Relaxed point defects in Ac3SbTe3 (P213)

Each is one defect in a periodic cell, named by the atoms that it adds and removes. Nearby atoms may have rearranged, and its site needn't be the most stable one. Unless it was free, the lattice is the bulk crystal's, which may come from another functional.

One Te vacancy (Ac36Sb12Te35), relaxed in r2SCAN+rVV10:
83
Lattice="-9.968 0 9.968 19.936 -9.968 -9.968 19.936 9.968 0" pbc="T T T"
Ac 29.884 -2.451 -8.656
Ac 26.169 -4.973 -7.495
Ac 33.591 0.012 -7.427
Te 16.697 -8.224 -6.724
Ac 19.95 -7.42 -6.289
Sb 19.174 -4.196 -5.758
Te 30.647 -0.729 -5.715
Ac 22.409 -3.735 -4.973
Ac 17.402 -1.297 -4.989
Ac 27.4 -1.249 -4.993
Te 15.681 -4.255 -4.255
Sb 24.194 -0.909 -4.211
Ac 14.959 -7.522 -3.675
Ac 24.928 2.409 -3.695
Te 18.236 1.712 -3.284
Te 28.207 1.707 -3.283
Te 11.712 -6.724 -3.238
Te 21.691 3.235 -3.243
Ac 8.665 -4.988 -2.545
Ac 18.639 -4.989 -2.534
Ac 21.248 -0.02 -2.451
Ac 11.271 -0.002 -2.439
Ac 31.208 -0.005 -2.438
Te 11.674 -3.277 -1.704
Te 21.648 -3.284 -1.7
Te 8.227 -1.741 -1.741
Te 18.201 -1.735 -1.735
Te 21.643 6.685 -1.697
Ac 4.98 -2.545 -1.303
Ac 14.947 -2.534 -1.297
Ac 24.911 -2.504 -1.249
Sb 15.725 4.258 -0.909
Sb 15.74 -5.758 -0.762
Sb 25.704 4.199 -0.789
Te 14.233 0.741 -0.73
Te 24.189 0.743 -0.729
Ac 12.516 -6.289 0.014
Ac 7.529 1.303 -0.002
Ac 17.485 1.312 -0.02
Ac 27.466 1.304 -0.005
Ac 12.509 3.689 0.002
Ac 22.477 3.688 0.012
Te 9.245 -5.706 0.723
Te 9.238 4.265 0.741
Te 19.207 4.253 0.743
Sb 0.777 0.777 0.777
Sb 10.755 0.787 0.787
Sb 20.716 0.78 0.78
Ac 9.966 -2.439 1.303
Ac 19.931 7.53 1.304
Te 3.244 -3.238 1.744
Te 13.209 -3.241 1.746
Te 6.691 -1.704 1.706
Te 16.652 -1.7 1.712
Te 16.653 8.271 1.707
Te 13.203 6.725 1.755
Ac 6.293 -4.977 2.446
Ac 16.241 4.992 2.409
Ac 3.679 0.014 2.548
Ac 13.657 0.002 2.541
Te 6.727 1.746 3.241
Te 16.693 1.755 3.235
Te 3.284 3.284 3.284
Te 13.249 3.281 3.281
Te 23.22 3.284 3.284
Ac 9.97 2.541 3.689
Ac 19.948 2.541 3.688
Sb 19.147 5.768 4.199
Te 0.723 -0.723 4.262
Te 10.709 -0.73 4.265
Sb 9.059 5.757 4.258
Ac 2.446 -3.675 4.991
Ac -2.545 -1.303 4.98
Ac 12.377 6.273 4.992
Te 15.661 5.693 5.693
Sb 4.21 -0.762 5.772
Sb 14.167 9.179 5.768
Ac 4.995 2.473 6.233
Te -1.704 1.706 6.691
Te 1.746 3.241 6.727
Ac 8.719 4.975 7.464
Te 8.208 8.208 8.208
Te -5.706 0.723 9.245
